Relaxed point defects in Mg4HgS5 (R3m)

Each is one defect in a periodic cell, named by the atoms that it adds and removes. Nearby atoms may have rearranged, and its site needn't be the most stable one. Unless it was free, the lattice is the bulk crystal's, which may come from another functional.

Mg in place of one S atom (Hg7Mg29S34, charge +4), loosely relaxed in r2SCAN:
70
Lattice="-8.088 -7.0044 0 2.022 -10.5066 0 0 -2.3348 16.4773" pbc="T T T"
Mg -4.057 -14.023 0.105
Mg -2.043 -10.497 0.106
Mg 1.834 -10.442 0.103
Mg 0.029 -7.003 0.106
Mg -3.869 -6.938 0.12
Mg -2.042 -3.494 0.107
S -6.072 -8.155 0.693
S -6.064 -15.169 0.804
S -4.024 -11.697 0.832
S -0.054 -11.696 0.813
S -1.969 -8.189 0.813
S -4.053 -4.659 0.802
S -0.057 -4.689 0.842
Mg -6.084 -10.574 1.059
Mg -6.099 -15.152 3.274
Mg -3.948 -11.763 3.328
Mg 0.023 -11.685 3.277
Mg -2.023 -8.23 3.279
Mg -0.108 -4.76 3.338
Mg -4.035 -4.683 3.273
Mg -6.065 -8.08 3.416
S -4.091 -9.384 3.938
S 0.048 -2.376 3.932
S -4.062 -16.285 4.011
S -1.95 -12.886 4.039
S -6.071 -12.807 3.975
S 0.009 -9.36 3.995
S -2.087 -5.919 4.042
Mg -6.068 -12.848 6.437
Mg -4.06 -9.367 6.419
Mg 0.007 -9.352 6.425
Mg 0.014 -2.366 6.409
Mg -4.046 -16.339 6.458
Mg -2.007 -12.874 6.464
Mg -2.039 -5.881 6.472
S -6.064 -17.544 7.188
S -4.048 -14.012 7.237
S -6.067 -10.525 7.244
S -2.021 -10.521 7.181
S -4.066 -7.04 7.226
S 0.009 -7.023 7.227
S -2 -3.53 7.207
Mg -6.067 -17.531 9.585
Mg -4.015 -14.047 9.638
Mg -1.988 -10.54 9.569
Mg -4.053 -7.018 9.629
Mg -0.029 -7.03 9.625
Mg -2.019 -3.516 9.6
Mg -6.082 -10.482 9.652
S -6.071 -15.187 10.406
S -1.998 -15.194 10.442
S -4.044 -11.682 10.384
S 0.021 -11.698 10.45
S -6.072 -8.167 10.446
S -2.039 -8.221 10.413
S -0.001 -4.688 10.443
Hg -3.472 -11.615 12.711
Hg -6.088 -15.648 12.78
Hg -1.812 -8.029 12.825
Hg -0.602 -4.55 12.781
Hg -2.11 -15.165 12.905
Hg -0.098 -11.524 12.909
Hg -5.91 -7.928 12.874
S 0.063 -2.414 14.049
S -4.072 -16.269 14.094
S -1.93 -12.892 14.092
S -4.076 -9.467 14.057
S -0.013 -9.298 14.086
S -2.134 -5.911 14.094
Mg -6.063 -10.483 14.777

Mg in place of one S atom (Hg7Mg29S34, charge -2), relaxed in r2SCAN:
70
Lattice="-8.088 -7.0044 0 2.022 -10.5066 0 0 -2.3348 16.4773" pbc="T T T"
Mg -6.086 -10.5 0.199
S -6.048 -15.207 0.731
S -0.016 -11.709 0.73
S -1.995 -8.163 0.732
S -4.057 -4.7 0.748
S -3.997 -11.735 0.93
S -6.049 -8.117 0.906
S -0.029 -4.743 0.915
Mg -6.055 -15.184 3.174
Mg -0.012 -11.689 3.161
Mg -2.009 -8.172 3.171
Mg -4.05 -4.685 3.192
Mg -4.023 -11.704 3.329
Mg -6.063 -8.156 3.308
Mg -0.026 -4.709 3.319
S -4.043 -16.323 4.046
S -6.068 -12.875 4.049
S -1.989 -12.871 4.039
S 0.013 -9.353 3.962
S -4.011 -9.331 4.017
S -0.024 -2.339 4.002
S -2.059 -5.867 4.058
Mg 0.031 -9.35 6.42
Mg -0.039 -2.335 6.447
Mg -4.023 -16.343 6.491
Mg -6.068 -12.841 6.503
Mg -2.026 -12.826 6.483
Mg -3.989 -9.296 6.462
Mg -2.028 -5.83 6.517
S -6.045 -10.451 7.082
S -6.047 -17.522 7.222
S -4.038 -14.015 7.229
S -1.983 -10.481 7.213
S 0 -7.037 7.214
S -2.05 -3.483 7.242
S -4.036 -6.99 7.313
Mg -6.031 -10.395 9.536
Mg -6.026 -17.544 9.7
Mg -4.017 -13.954 9.704
Mg -2.026 -10.453 9.711
Mg 0.015 -6.982 9.699
Mg -2.038 -3.431 9.745
Mg -4.036 -6.949 9.812
S 0.027 -4.593 10.12
S -4.062 -11.607 10.251
S -6.032 -15.22 10.444
S 0.005 -11.594 10.442
S -2.014 -15.11 10.513
S -6.04 -8.144 10.507
S -2.001 -8.135 10.5
Hg -6.22 -12.419 12.027
Mg -5.944 -15.077 12.942
Hg 0.144 -11.312 13.089
Hg -2.342 -8.352 13.117
Hg -1.808 -14.904 13.189
Hg -6.056 -8.198 13.265
S -4.061 -16.243 13.933
S -1.939 -12.553 13.944
S -0.108 -2.366 13.926
S -4.186 -9.751 13.987
S 0.15 -8.919 13.992
S -2.109 -5.985 13.973
Hg -4.606 -12.85 14.38
Hg 0.468 -5.02 14.526
Mg -4.045 -16.333 16.387
Mg -2.035 -12.845 16.375
Mg -4.056 -9.373 16.386
Mg 0.042 -9.331 16.4
Mg -2.009 -5.892 16.402
Mg 0.006 -2.389 16.357

Mg in place of one S atom (Hg7Mg29S34, charge -4), relaxed in r2SCAN:
70
Lattice="-8.088 -7.0044 0 2.022 -10.5066 0 0 -2.3348 16.4773" pbc="T T T"
Mg 1.81 -10.532 -0.002
Mg -4.079 -6.778 0.152
Mg -6.17 -10.346 0.267
S -6.071 -15.116 0.711
S -0.328 -11.472 0.774
S -0.184 -4.513 0.783
S -4.063 -11.478 0.873
S -6.188 -7.986 0.943
S -1.946 -7.923 0.901
S -4.158 -4.457 0.924
Mg -6.015 -15.104 3.134
Mg -0.062 -11.573 3.149
Mg -0.064 -4.597 3.199
Mg -4.004 -11.572 3.257
Mg -6.084 -8.109 3.327
Mg -1.946 -8.074 3.275
Mg -4.053 -4.564 3.309
S -6.074 -12.764 3.939
S -4.038 -16.289 4.049
S 0.089 -9.256 3.998
S -3.992 -9.231 4.029
S -0.062 -2.262 3.992
S -2.011 -12.739 4.075
S -2.027 -5.749 4.101
Mg -6.012 -12.817 6.423
Mg 0.185 -9.257 6.441
Mg -3.956 -16.393 6.488
Mg -1.956 -12.749 6.513
Mg -3.897 -9.292 6.484
Mg 0.016 -2.3 6.45
Mg -1.926 -5.776 6.555
S -3.964 -14.036 7.03
S -5.984 -10.443 7.003
S -5.972 -17.517 7.246
S -1.818 -10.401 7.153
S 0.092 -6.965 7.234
S -3.926 -6.981 7.255
S -1.989 -3.433 7.252
Mg -3.889 -14.121 9.5
Mg -5.921 -10.448 9.492
S -3.785 -11.693 9.705
Mg -1.706 -10.485 9.687
Mg -5.867 -17.493 9.807
Mg -3.874 -7.077 9.781
Mg 0.162 -7.005 9.828
Mg -1.853 -3.454 9.773
S 0.188 -4.605 10.157
S -5.862 -15.147 10.33
S -1.865 -15.208 10.381
S -5.886 -8.212 10.366
S -1.88 -8.242 10.515
S 0.223 -11.673 10.572
Hg -4.901 -12.228 12.03
Hg -0.257 -6.373 12.845
Hg -2.101 -15.276 13.046
Hg 0.377 -11.956 13.507
Hg -2.197 -9.045 13.514
Hg -6.197 -8.057 13.554
S -2 -12.895 13.709
Mg -6.207 -10.771 13.866
S 0.224 -9.48 13.946
S -4.471 -15.865 14.002
S -3.027 -6.708 14.214
Hg -5.827 -13.628 14.351
S -0.467 -3.568 14.374
S -3.93 -10.498 14.709
Mg -2.398 -12.391 16.07
Mg -2.147 -5.577 16.2
Mg -4.084 -16.136 16.353
Mg 0.035 -9.193 16.368

Mg in place of one S atom (Hg7Mg29S34, charge +1, atomic moments summing to 0.6 μB), relaxed in r2SCAN:
70
Lattice="-8.088 -7.0044 0 2.022 -10.5066 0 0 -2.3348 16.4773" pbc="T T T"
S -6.052 -15.208 0.699
S -0.05 -11.693 0.697
S -4.176 -11.588 0.671
S -6.074 -8.334 0.694
S -1.979 -8.124 0.673
S -4.06 -4.706 0.702
S 0.132 -4.586 0.702
Mg -6.05 -10.523 2.045
Mg -6.13 -15.107 3.123
Mg 0.103 -11.659 3.123
Mg -2.041 -8.264 3.105
Mg -4.04 -4.685 3.142
Mg -3.772 -11.833 3.181
Mg -6.056 -7.894 3.207
Mg -0.249 -4.809 3.21
S -6.061 -12.688 3.823
S -4.158 -9.433 3.822
S 0.142 -2.405 3.845
S -4.09 -16.178 4.004
S -1.829 -12.902 4.008
S 0.004 -9.343 3.958
S -2.143 -5.973 4.014
Mg -6.065 -12.805 6.417
Mg -4.072 -9.363 6.42
Mg -0.004 -9.332 6.449
Mg 0.028 -2.34 6.438
Mg -4.057 -16.312 6.494
Mg -1.963 -12.854 6.505
Mg -2.041 -5.863 6.508
S -6.07 -17.515 7.201
S -4.04 -13.967 7.183
S -6.069 -10.507 7.227
S -2.038 -10.5 7.191
S -4.075 -7.033 7.206
S 0.023 -6.991 7.205
S -1.966 -3.522 7.247
Mg -6.068 -17.478 9.717
Mg -4.053 -13.985 9.68
Mg -6.095 -10.525 9.742
Mg -2.058 -10.513 9.704
Mg -4.058 -7.011 9.714
Mg 0.018 -6.979 9.724
Mg -1.968 -3.52 9.773
S -2.019 -15.165 10.415
S -0.004 -11.654 10.419
S -6.082 -8.167 10.444
S -2.025 -8.18 10.425
S -6.054 -15.143 10.473
S -4.068 -11.679 10.473
S 0.022 -4.693 10.591
Hg -1.92 -15.101 13.014
Hg 0.108 -11.516 12.987
Hg -2.129 -8.386 13.004
Hg -6.102 -8.09 13.032
Hg -5.929 -14.522 13.066
Hg -4.455 -12.127 13.07
Hg 0.375 -4.968 13.291
S -4.071 -16.25 13.929
S -2.009 -12.709 13.901
S -4.174 -9.614 13.891
S 0.196 -9.11 13.889
S -2.035 -5.984 13.93
S -0.011 -2.409 13.939
Mg -6.168 -12.775 15.542
Mg -4.059 -16.356 16.333
Mg -2.025 -12.79 16.308
Mg -4.032 -9.375 16.306
Mg 0.069 -9.33 16.301
Mg -2.052 -5.844 16.33
Mg -0.053 -2.365 16.34

Mg in place of one S atom (Hg7Mg29S34, charge +3, atomic moments summing to 0.4 μB), loosely relaxed in r2SCAN:
70
Lattice="-8.088 -7.0044 0 2.022 -10.5066 0 0 -2.3348 16.4773" pbc="T T T"
Mg -4.056 -14.024 0.066
Mg -2.027 -10.493 0.062
Mg 1.887 -10.433 0.058
Mg 0.01 -7.018 0.074
Mg -3.902 -6.921 0.06
Mg -2.045 -3.478 0.064
S -6.062 -8.19 0.603
Mg -6.075 -10.622 0.732
S -6.065 -15.158 0.809
S -3.995 -11.708 0.846
S -0.026 -11.674 0.801
S -1.999 -8.181 0.804
S -0.07 -4.701 0.839
S -4.05 -4.644 0.805
Mg -6.092 -15.159 3.277
Mg -3.986 -11.728 3.334
Mg 0.008 -11.671 3.269
Mg -2.024 -8.195 3.273
Mg -6.064 -8.129 3.317
Mg -4.039 -4.668 3.272
Mg -0.068 -4.723 3.329
S -4.056 -16.327 3.982
S -1.974 -12.865 4.046
S -6.071 -12.823 4.009
S -4.073 -9.358 3.965
S -0.002 -9.346 4.01
S -2.065 -5.878 4.043
S 0.029 -2.35 3.953
Mg -4.048 -16.354 6.439
Mg -4.053 -9.354 6.438
Mg -0.009 -9.352 6.45
Mg 0.012 -2.351 6.425
Mg -2.006 -12.865 6.481
Mg -6.067 -12.849 6.466
Mg -2.036 -5.858 6.482
S -6.069 -17.532 7.206
S -4.042 -14.028 7.234
S -6.066 -10.513 7.244
S -2.03 -10.522 7.229
S -4.062 -7.025 7.235
S -0.001 -7.019 7.236
S -1.997 -3.516 7.242
Mg -6.068 -17.543 9.615
Mg -2.01 -10.553 9.643
Mg -0.031 -7.033 9.645
Mg -4.018 -14.042 9.65
Mg -6.057 -10.514 9.665
Mg -4.059 -7.02 9.65
Mg -2.01 -3.518 9.657
S -6.072 -15.191 10.402
S -2 -15.198 10.449
S -4.048 -11.71 10.433
S -2.044 -8.217 10.425
S 0.018 -4.701 10.441
S 0.018 -11.696 10.473
S -6.074 -8.181 10.454
Hg -6.067 -15.543 12.804
Hg -1.94 -15.157 12.929
Hg -3.98 -11.793 12.904
Hg -0.158 -11.577 12.947
Hg -1.896 -8.131 12.869
Hg -5.989 -7.88 12.904
Hg -0.19 -4.679 12.893
S -4.078 -9.341 14.048
S -4.033 -16.18 14.075
S -2.033 -12.859 14.066
S -8.013 -9.316 14.05
S 0.016 -9.301 14.07
S -2.01 -5.903 14.066
Mg -6.056 -10.636 14.591

Mg in place of one S atom (Hg7Mg29S34, charge -1, atomic moments summing to 0.7 μB), relaxed in r2SCAN:
70
Lattice="-8.088 -7.0044 0 2.022 -10.5066 0 0 -2.3348 16.4773" pbc="T T T"
Mg -6.094 -10.431 0.256
S -1.993 -8.141 0.739
S -6.047 -15.166 0.759
S -4.027 -11.675 0.832
S -0.002 -11.686 0.752
S -4.071 -4.651 0.77
S -6.051 -8.065 0.922
S -0.023 -4.712 0.905
Mg -6.046 -15.165 3.206
Mg 0.001 -11.672 3.19
Mg -1.997 -8.149 3.186
Mg -4.053 -4.659 3.217
Mg -4.024 -11.67 3.269
Mg -6.057 -8.131 3.33
Mg -0.017 -4.688 3.322
S -6.049 -12.843 4.026
S -2.002 -12.836 4.02
S -4.003 -9.316 4
S 0.018 -9.337 3.969
S -2.054 -5.841 4.047
S -0.012 -2.326 4.012
S -4.038 -16.306 4.067
Mg 0.027 -9.36 6.421
Mg -3.978 -9.302 6.444
Mg -4.027 -16.344 6.509
Mg -6.051 -12.835 6.48
Mg -2.028 -12.825 6.471
Mg -2.032 -5.828 6.501
Mg -0.028 -2.343 6.454
S -6.03 -10.454 7.093
S -6.054 -17.533 7.23
S -4.032 -14.012 7.238
S -1.985 -10.491 7.234
S 0.006 -7.036 7.175
S -2.046 -3.488 7.249
S -4.032 -6.999 7.309
Mg -5.999 -10.429 9.531
Mg 0.006 -7.045 9.629
Mg -6.047 -17.598 9.688
Mg -4.013 -13.983 9.697
Mg -2.045 -10.502 9.717
Mg -2.037 -3.483 9.736
Mg -4.036 -6.989 9.793
S 0.052 -4.648 10.121
S -4.068 -11.651 10.33
S -6.038 -15.268 10.401
S -2.01 -15.156 10.516
S -0.011 -11.656 10.471
S -6.047 -8.174 10.509
S -1.998 -8.172 10.49
Hg -6.323 -12.565 11.94
Mg -5.987 -15.151 12.88
Hg -1.826 -15.028 13.144
Hg 0.092 -11.507 13.073
Hg -2.193 -8.363 13.085
Hg -6.116 -8.149 13.181
S -4.098 -16.197 13.944
S -2.056 -12.675 13.989
S -4.167 -9.578 14.02
S 0.17 -9.084 13.985
S -2.007 -5.973 14.016
S -0.058 -2.422 13.995
Hg -4.653 -12.346 14.246
Hg 0.499 -5.076 14.531
Mg -4.056 -16.315 16.398
Mg -2.008 -12.827 16.426
Mg -8.082 -9.336 16.43
Mg -4.047 -9.319 16.441
Mg 0.04 -9.315 16.428
Mg -2.021 -5.87 16.455

Mg in place of one S atom (Hg7Mg29S34, charge -3, atomic moments summing to 0.7 μB), relaxed in r2SCAN:
70
Lattice="-8.088 -7.0044 0 2.022 -10.5066 0 0 -2.3348 16.4773" pbc="T T T"
Mg -6.21 -10.542 0.168
S -6.161 -15.172 0.749
S -0.094 -11.627 0.69
S -2.104 -8.102 0.771
S -4.191 -4.704 0.759
S -4.041 -11.604 0.86
S -6.187 -8.174 0.926
S -0.205 -4.678 0.975
Mg -0.037 -11.645 3.133
Mg -6.075 -15.188 3.165
Mg -2.032 -8.147 3.194
Mg -4.077 -4.697 3.194
Mg -4.022 -11.659 3.264
Mg -6.104 -8.172 3.322
Mg -0.076 -4.689 3.36
S -6.066 -12.86 3.979
S -1.999 -12.865 4.001
S -4.031 -9.314 4.029
S -0.003 -9.322 3.995
S -0.077 -2.317 4.033
S -4.069 -16.339 4.059
S -2.093 -5.862 4.126
Mg -5.991 -12.911 6.425
Mg -4.005 -16.378 6.521
Mg -1.941 -12.872 6.465
Mg -3.956 -9.331 6.477
Mg 0.088 -9.304 6.472
Mg -0.029 -2.331 6.472
Mg -2.015 -5.879 6.589
S -6.037 -10.525 6.992
S -1.916 -10.516 7.134
S -3.955 -14.037 7.186
S -6.028 -17.542 7.264
S 0.075 -6.979 7.269
S -1.974 -3.536 7.317
S -4.036 -7.046 7.352
Mg -5.95 -10.621 9.389
Mg -1.871 -10.521 9.623
Mg -3.902 -14.049 9.708
Mg -5.982 -17.547 9.794
Mg 0.243 -6.975 9.83
Mg -1.884 -3.561 9.842
Mg -3.97 -7.074 9.906
S -3.914 -11.644 10.129
S -1.832 -8.193 10.282
S -5.885 -15.239 10.368
S -6.035 -8.408 10.43
S -1.895 -15.206 10.534
S 0.078 -11.713 10.478
S 0.236 -4.583 10.563
Mg -6.379 -10.039 12.425
Hg -5.163 -12.818 12.571
Hg -2.358 -8.78 12.92
Hg -4.68 -7.389 13.015
Hg -0.026 -11.722 13.153
Hg -1.764 -14.862 13.424
S -2.3 -12.549 13.9
S -0.175 -9.261 13.94
S -4.12 -16.185 13.975
S -7.997 -9.146 13.957
S -2.059 -6.002 14.023
S -4.54 -10.048 14.114
Hg 0.415 -5.041 14.408
Hg -6.173 -14.625 14.567
Mg -2.117 -12.733 16.319
Mg -4.166 -16.272 16.372
Mg 1.989 -12.844 16.355
Mg -4.219 -9.401 16.394
Mg -0.084 -9.259 16.375
Mg -2.154 -5.851 16.426

Hg in place of one S atom (Hg8Mg28S34, charge +2), relaxed in r2SCAN:
70
Lattice="-8.088 -7.0044 0 2.022 -10.5066 0 0 -2.3348 16.4773" pbc="T T T"
Mg -4.053 -14.034 0.049
Mg -2.011 -10.487 0.049
Mg -2.04 -3.489 0.046
Mg 2.006 -10.507 0.052
Mg -4.019 -7.004 0.052
Mg 0.014 -7.019 0.055
Mg -6.066 -10.507 0.543
S -6.065 -15.183 0.79
S -4.015 -11.694 0.8
S -0.002 -11.673 0.779
S -2.012 -8.168 0.788
S -6.06 -8.14 0.809
S -4.045 -4.674 0.775
S -0.029 -4.683 0.807
Mg 0.012 -11.671 3.248
Mg -4.041 -4.673 3.243
Mg -6.07 -15.169 3.257
Mg -4.01 -11.698 3.291
Mg -2.025 -8.184 3.255
Mg -6.061 -8.132 3.294
Mg -0.033 -4.692 3.293
S -4.043 -16.317 4.025
S -1.993 -12.854 4.016
S -6.065 -12.831 4.013
S -4.052 -9.351 4.004
S 0.003 -9.339 4.005
S -2.04 -5.857 4.027
S 0.014 -2.341 3.994
Mg 0 -9.333 6.444
Mg 0.006 -2.337 6.44
Mg -4.041 -16.338 6.464
Mg -6.067 -12.841 6.465
Mg -2.012 -12.848 6.455
Mg -4.046 -9.344 6.454
Mg -2.026 -5.843 6.468
S -6.069 -17.514 7.229
S -2.015 -10.51 7.233
S -4.046 -7.01 7.248
S -2.01 -3.502 7.246
S -4.039 -14.004 7.254
S -6.067 -10.507 7.261
S 0.001 -7.004 7.266
Mg -6.087 -17.529 9.643
Mg -1.992 -10.515 9.648
Mg -4.006 -14.033 9.673
Mg -6.072 -10.477 9.684
Mg -4.038 -7.003 9.67
Mg -0.035 -7.011 9.69
Mg -2.02 -3.479 9.663
S -6.065 -15.172 10.423
S -4.043 -11.681 10.424
S -6.072 -8.149 10.446
S -1.994 -15.18 10.467
S 0.007 -11.672 10.511
S -2.035 -8.195 10.462
S 0.004 -4.668 10.47
Hg -6.071 -15.621 12.83
Hg -3.628 -11.488 12.828
Hg -6.005 -8.139 12.932
Hg -0.431 -4.437 12.892
Hg -2.037 -15.167 12.972
Hg -2.082 -8.201 12.959
Hg 0.078 -11.635 13.053
S -4.037 -16.326 14.05
Hg -6.063 -12.84 14.021
S -1.976 -12.853 14.051
S -4.086 -9.378 14.054
S -8.003 -9.323 14.058
S -0.024 -9.283 14.058
S -2.047 -5.897 14.051

Hg in place of one S atom (Hg8Mg28S34, charge +4), loosely relaxed in r2SCAN:
70
Lattice="-8.088 -7.0044 0 2.022 -10.5066 0 0 -2.3348 16.4773" pbc="T T T"
Mg -4.063 -14.123 0.139
Mg 0.01 -7.076 0.14
Mg -2.043 -10.576 0.16
Mg -3.954 -7.109 0.23
Mg -2.062 -3.599 0.174
Mg 1.84 -10.617 0.319
Mg -6.081 -10.582 0.672
S -6.081 -15.262 0.796
S -4.048 -11.779 0.808
S -6.099 -8.199 0.771
S -4.077 -4.775 0.805
S -0.033 -4.75 0.83
S -0.118 -11.821 0.926
S -1.969 -8.27 0.852
Mg -6.087 -15.206 3.281
Mg -4.002 -11.781 3.311
Mg -2.017 -8.263 3.312
Mg -6.07 -8.178 3.321
Mg -0.039 -4.76 3.322
Mg -4.051 -4.742 3.279
Mg -0.02 -11.763 3.375
S -6.066 -12.879 4.02
S -4.07 -9.424 3.968
S 0.012 -9.407 4.009
S -6.087 -5.862 3.996
S -2.042 -5.923 4
S 0.028 -2.411 3.997
S -2.021 -12.946 4.065
Mg -4.033 -16.371 6.42
Mg -4.04 -9.407 6.413
Mg 0.013 -9.372 6.424
Mg -1.987 -5.878 6.416
Mg 0.037 -2.397 6.434
Mg -6.037 -12.88 6.46
Mg -2.004 -12.918 6.478
S -4.017 -7.05 7.14
S -6.052 -17.56 7.177
S -2.003 -10.56 7.196
S 0.027 -7.041 7.239
S -1.981 -3.556 7.247
S -4.03 -14.062 7.28
S -6.042 -10.552 7.303
Mg -6.053 -17.539 9.543
Mg -3.91 -7.029 9.502
Mg -1.932 -10.616 9.571
Mg 0.058 -7.064 9.624
Mg -1.946 -3.556 9.631
Mg -3.935 -14.097 9.668
Mg -5.992 -10.595 9.697
S -5.97 -8.178 10.311
S -5.998 -15.221 10.447
S -3.964 -11.748 10.445
S -1.964 -8.273 10.364
S -1.924 -15.256 10.481
S 0.089 -11.731 10.472
S 0.069 -4.737 10.515
Hg -5.903 -7.128 12.405
Hg -2.025 -7.885 12.74
Hg -6.342 -15.493 12.838
Hg -3.542 -11.494 12.798
Hg -0.596 -4.624 12.825
Hg -1.992 -14.899 12.94
Hg -0.056 -11.37 12.9
S -4.132 -16.033 14.094
S -1.914 -12.758 14.139
S -0.173 -9.186 14.115
S -2.22 -5.903 14.145
Hg -6.204 -9.49 14.179
S -3.877 -9.414 14.171
S -0.43 -2.5 14.262

Hg in place of one S atom (Hg8Mg28S34, charge -2), loosely relaxed in r2SCAN:
70
Lattice="-8.088 -7.0044 0 2.022 -10.5066 0 0 -2.3348 16.4773" pbc="T T T"
Mg -6.042 -10.418 0.561
S -6.061 -15.204 0.739
S -1.98 -8.155 0.746
S -3.976 -11.697 0.833
S 0.025 -11.704 0.782
S -4.079 -4.701 0.756
S -0.026 -4.687 0.877
S -6.045 -8.004 1.075
Mg -6.059 -15.169 3.179
Mg 0.036 -11.678 3.203
Mg -2.012 -8.174 3.188
Mg -4.072 -4.676 3.193
Mg -3.995 -11.693 3.268
Mg -0.052 -4.701 3.302
Mg -6.06 -8.099 3.457
S -6.061 -12.831 3.997
S -1.979 -12.848 3.998
S -4.011 -9.345 4.047
S 0.018 -9.341 3.975
S -2.079 -5.859 4.032
S -4.056 -16.264 4.114
S -0.001 -2.356 4.06
Mg -2.037 -12.793 6.444
Mg 0.043 -9.339 6.434
Mg -6.081 -12.82 6.468
Mg -4.003 -9.32 6.509
Mg -2.074 -5.819 6.494
Mg -0.028 -2.366 6.515
Mg -4.055 -16.314 6.555
S -0.031 -7.003 7.138
S -6.059 -17.546 7.24
S -4.04 -13.964 7.194
S -6.041 -10.476 7.193
S -1.968 -10.471 7.231
S -2.094 -3.476 7.219
S -4.062 -6.997 7.31
Mg -0.022 -6.972 9.624
Mg -6.039 -17.56 9.739
Mg -4.062 -13.964 9.662
Mg -6.055 -10.45 9.694
Mg -1.967 -10.443 9.727
Mg -2.118 -3.423 9.713
Mg -4.065 -6.993 9.811
S -0.066 -4.586 10.069
S -6.085 -15.191 10.176
S -4.003 -11.611 10.267
S -2.07 -15.144 10.494
S 0.01 -11.63 10.52
S -2.009 -8.129 10.501
S -6.055 -8.17 10.557
Hg -0.044 -5.438 12.651
Hg -6.118 -14.399 12.758
Hg -4.006 -12.625 12.803
Hg -2.134 -15.215 13.162
Hg 0.36 -11.491 13.197
Hg -2.115 -8.429 13.163
Hg -5.979 -8.198 13.342
S -4.294 -16.319 13.942
S -1.718 -12.795 14.012
S -4.083 -9.759 13.966
S 0.216 -9.107 13.953
S 0.054 -2.642 13.964
S -2.249 -6.03 14.068
Hg -6.171 -11.986 14.61
Mg -4.06 -16.353 16.355
Mg -1.976 -12.834 16.404
Mg -8.059 -9.402 16.388
Mg -4.049 -9.391 16.392
Mg 0.052 -9.312 16.378
Mg -2.042 -5.861 16.448

Hg in place of one S atom (Hg8Mg28S34, charge -4), relaxed in r2SCAN:
70
Lattice="-8.088 -7.0044 0 2.022 -10.5066 0 0 -2.3348 16.4773" pbc="T T T"
Mg -6.081 -10.483 0.131
S -3.994 -4.532 0.726
S -5.971 -15.118 0.835
S 0.056 -11.554 0.758
S -1.965 -8.1 0.817
S -3.934 -11.576 0.919
S -5.917 -8.04 0.922
S -0.066 -4.682 0.955
Mg -4.036 -4.605 3.144
Mg -6.016 -15.112 3.233
Mg 0.043 -11.62 3.169
Mg -1.987 -8.127 3.22
Mg -3.992 -11.615 3.301
Mg -6.006 -8.096 3.309
Mg -0.023 -4.654 3.324
S -6.036 -12.785 4.046
S -1.956 -12.794 4.001
S 0.05 -9.299 3.99
S -2.073 -5.803 4.042
S 0.028 -2.288 4.016
S -4.004 -16.269 4.064
S -3.987 -9.28 4.082
Mg -2.006 -12.778 6.444
Mg 0.062 -9.335 6.445
Mg -4.047 -16.322 6.524
Mg -6.055 -12.823 6.506
Mg -3.99 -9.296 6.528
Mg -2.071 -5.801 6.488
Mg 0.002 -2.359 6.472
S -3.997 -13.972 7.141
S -0.034 -6.995 7.089
S -6.047 -17.563 7.2
S -6.024 -10.47 7.152
S -1.954 -10.459 7.213
S -2.057 -3.465 7.192
S -4.053 -6.976 7.293
Mg -0.022 -7.031 9.594
Mg -6.05 -17.564 9.744
Mg -4.033 -14.01 9.652
Mg -6.04 -10.556 9.663
Mg -2.003 -10.478 9.733
Mg -2.058 -3.511 9.713
Mg -4.035 -7.004 9.806
S -6.039 -15.226 10.03
S -0.02 -4.65 10.081
S -3.992 -11.682 10.197
S -0.008 -11.696 10.447
S -6.046 -8.233 10.426
S -2.023 -8.17 10.443
S -2.042 -15.17 10.453
Hg 0.785 -6.551 12.295
Hg -4.958 -11.88 13.054
Hg -0.262 -11.854 13.089
Hg -5.859 -8.399 13.069
Hg -2.193 -15.181 13.206
Hg -1.801 -7.975 13.332
S -4.134 -16.531 13.909
S -2.01 -5.576 13.942
S -2.365 -12.784 14.012
S -3.805 -9.398 14.018
S -0.043 -2.098 13.999
S 0.046 -9.512 14.06
Hg -5.93 -14.604 14.61
Hg -7.473 -11.675 14.63
Mg -4.036 -16.213 16.322
Mg -1.993 -12.743 16.391
Mg -7.973 -9.273 16.396
Mg 0.086 -9.301 16.435
Mg -3.951 -9.222 16.401
Mg -1.907 -5.717 16.356

Hg in place of one S atom (Hg8Mg28S34, charge +1, atomic moments summing to 0.6 μB), relaxed in r2SCAN:
70
Lattice="-8.088 -7.0044 0 2.022 -10.5066 0 0 -2.3348 16.4773" pbc="T T T"
Mg -4.058 -14.029 0.022
Mg -2.004 -10.487 0.033
Mg 1.999 -10.489 0.019
Mg 0.009 -7.004 0.008
Mg -2.071 -3.498 0.031
Mg -6.09 -10.496 0.437
S -6.076 -15.164 0.793
S -4.028 -11.681 0.792
S 0.001 -11.678 0.795
S -2.014 -8.159 0.782
S -6.07 -8.135 0.807
S -4.069 -4.691 0.794
S -0.043 -4.677 0.816
Mg -6.076 -15.164 3.248
Mg 0.012 -11.669 3.248
Mg -2.027 -8.174 3.242
Mg -4.049 -4.676 3.246
Mg -4.018 -11.69 3.276
Mg -6.066 -8.138 3.279
Mg -0.035 -4.687 3.285
S -4.053 -16.323 4.025
S -1.999 -12.85 4.018
S -6.069 -12.827 4.016
S -4.052 -9.345 4.01
S -0.002 -9.333 4.011
S -2.042 -5.851 4.04
S 0.01 -2.341 4.01
Mg -4.045 -16.338 6.465
Mg -6.077 -12.83 6.47
Mg -2.012 -12.842 6.463
Mg -4.055 -9.336 6.466
Mg -0.002 -9.321 6.454
Mg -2.032 -5.832 6.486
Mg -0.003 -2.34 6.458
S -6.071 -17.511 7.22
S -4.046 -14.001 7.227
S -2.019 -10.5 7.221
S -6.074 -10.501 7.265
S -4.054 -7.003 7.258
S -0.005 -6.995 7.267
S -2.019 -3.495 7.267
Mg -6.089 -17.524 9.645
Mg -2.01 -10.482 9.649
Mg -4.034 -14.005 9.654
Mg -6.126 -10.481 9.712
Mg -4.062 -6.994 9.698
Mg -0.054 -6.953 9.713
Mg -2.019 -3.477 9.714
S -6.085 -15.163 10.384
S -2.032 -15.156 10.449
S -4.056 -11.657 10.376
S -0.012 -11.641 10.483
S -2.048 -8.171 10.462
S -6.087 -8.144 10.462
S -0.026 -4.648 10.517
Hg -5.954 -15.598 12.805
Hg -3.661 -11.728 12.819
Hg -2.014 -15.103 12.963
Hg 0.149 -11.518 13.025
Hg -5.996 -8.224 12.988
Hg -2.137 -8.204 12.984
Hg -0.179 -4.663 13.146
S -3.977 -16.377 14.037
Hg -5.946 -12.924 13.992
S -4.072 -9.506 14.017
S 0.017 -9.17 14.026
S -1.831 -12.823 14.061
S -2.176 -5.925 14.073
S 0.041 -2.283 14.055
Mg -4.03 -9.346 16.474
